Relaxed structures: In0.75Al0.25As/InAs on AlP0.25Sb0.75(001)

Each layer is strained to the substrate's lattice, and an alloy is one quasirandom cell.

Bulk In0.75Al0.25As, strained in its (001) plane (4 Al, 16 As and 12 In atoms), relaxed in r2SCAN+rVV10:
32
Lattice="8.4697 0 0 0 8.4697 0 0 0 11.9248" pbc="T T T"
In 4.251 0.021 0.717
In 8.453 0.023 0.709
Al 4.252 4.216 0.724
In 8.455 4.214 0.714
As 2.228 4.222 2.145
As 2.126 0.007 2.234
As 6.243 4.234 2.171
As 6.344 -0.001 2.262
In 2.179 2.137 3.749
In 6.292 2.139 3.755
In 2.181 6.329 3.754
In 6.296 6.329 3.759
As 0.001 2.127 5.19
As 8.464 6.343 5.218
As 4.235 2.118 5.398
As 4.25 6.351 5.424
Al 4.251 0.016 6.745
In 8.447 0.016 6.739
Al 4.252 4.218 6.738
In 8.447 4.219 6.735
As 2.223 0.001 8.136
As 2.216 4.234 8.107
As 6.238 0.1 8.225
As 6.248 4.135 8.198
In 2.167 2.134 9.666
Al 6.299 2.135 9.662
In 2.174 6.336 9.662
In 6.299 6.337 9.658
As 8.369 2.12 11.033
As 0.002 6.353 11.122
As 4.336 2.22 11.177
As 4.237 6.252 11.269

A superlattice of the two layers (5 Al, 48 As and 43 In atoms), relaxed in r2SCAN:
96
Lattice="8.4697 0 0 0 8.4697 0 0 0 36.4796" pbc="T T T"
In 0.003 4.238 0.739
Al 4.232 4.238 0.699
In 0.003 8.468 0.735
In 4.232 8.467 0.684
As 6.229 4.239 2.143
As 2.242 4.246 2.159
As 2.143 8.456 2.249
As 6.328 8.465 2.234
In 2.187 2.137 3.732
In 6.284 2.139 3.726
In 6.287 6.33 3.742
In 2.19 6.33 3.778
As 8.467 2.128 5.16
As 8.454 6.343 5.206
As 4.239 2.119 5.382
As 4.262 6.351 5.426
Al 4.253 0.02 6.728
In 8.442 0.021 6.715
Al 4.254 4.215 6.722
In 8.442 4.216 6.715
As 2.223 0.001 8.109
As 2.215 4.233 8.082
As 6.236 0.102 8.203
As 6.245 4.133 8.177
In 2.172 2.133 9.637
Al 6.295 2.134 9.633
In 2.179 6.336 9.633
In 6.295 6.338 9.629
As 8.367 2.119 10.983
As 0.001 6.355 11.077
As 4.339 2.218 11.153
As 4.239 6.254 11.251
In 4.253 0.025 12.626
In 8.448 0.028 12.577
Al 4.255 4.212 12.622
In 8.451 4.211 12.578
As 2.209 4.21 14.012
As 2.103 0.019 14.111
As 6.261 4.229 14.056
As 6.365 0.004 14.156
In 2.131 2.142 15.634
In 2.133 6.324 15.595
In 6.341 6.324 15.639
In 6.339 2.144 15.65
As 0.014 6.33 17.147
As 0.005 2.139 17.166
As 4.23 2.122 17.197
As 4.224 6.347 17.179
In 0.005 4.238 18.724
In 4.231 4.238 18.738
In 0.004 8.465 18.684
In 4.231 8.466 18.726
As 6.364 8.466 20.248
As 2.114 4.236 20.275
As 6.357 4.237 20.266
As 2.106 8.468 20.257
In 2.114 2.113 21.807
In 6.358 2.113 21.8
In 2.114 6.356 21.809
In 6.357 6.356 21.804
As 4.237 2.115 23.343
As 4.237 6.354 23.345
As 8.469 2.116 23.353
As -0.001 6.353 23.355
In 0 0 24.896
In 4.236 0 24.89
In 0 4.234 24.895
In 4.236 4.234 24.889
As 2.119 0 26.435
As 6.351 0 26.436
As 2.119 4.235 26.438
As 6.352 4.235 26.44
In 2.117 2.114 27.981
In 6.354 2.115 27.982
In 2.117 6.355 27.982
In 6.354 6.355 27.982
As 0.001 2.107 29.53
As 4.235 2.113 29.523
As 0.001 6.363 29.531
As 4.235 6.357 29.523
In 0 0.001 31.097
In 4.236 0 31.074
In 0 4.234 31.058
In 4.236 4.234 31.058
As 2.132 0 32.637
As 6.338 0 32.639
As 2.117 4.235 32.595
As 6.353 4.235 32.597
In 2.138 2.137 34.159
In 6.333 2.137 34.165
In 2.137 6.333 34.161
In 6.333 6.333 34.164
As 0.004 2.119 35.68
As 4.232 2.226 35.746
As 4.234 6.245 35.741
As 0.002 6.351 35.675
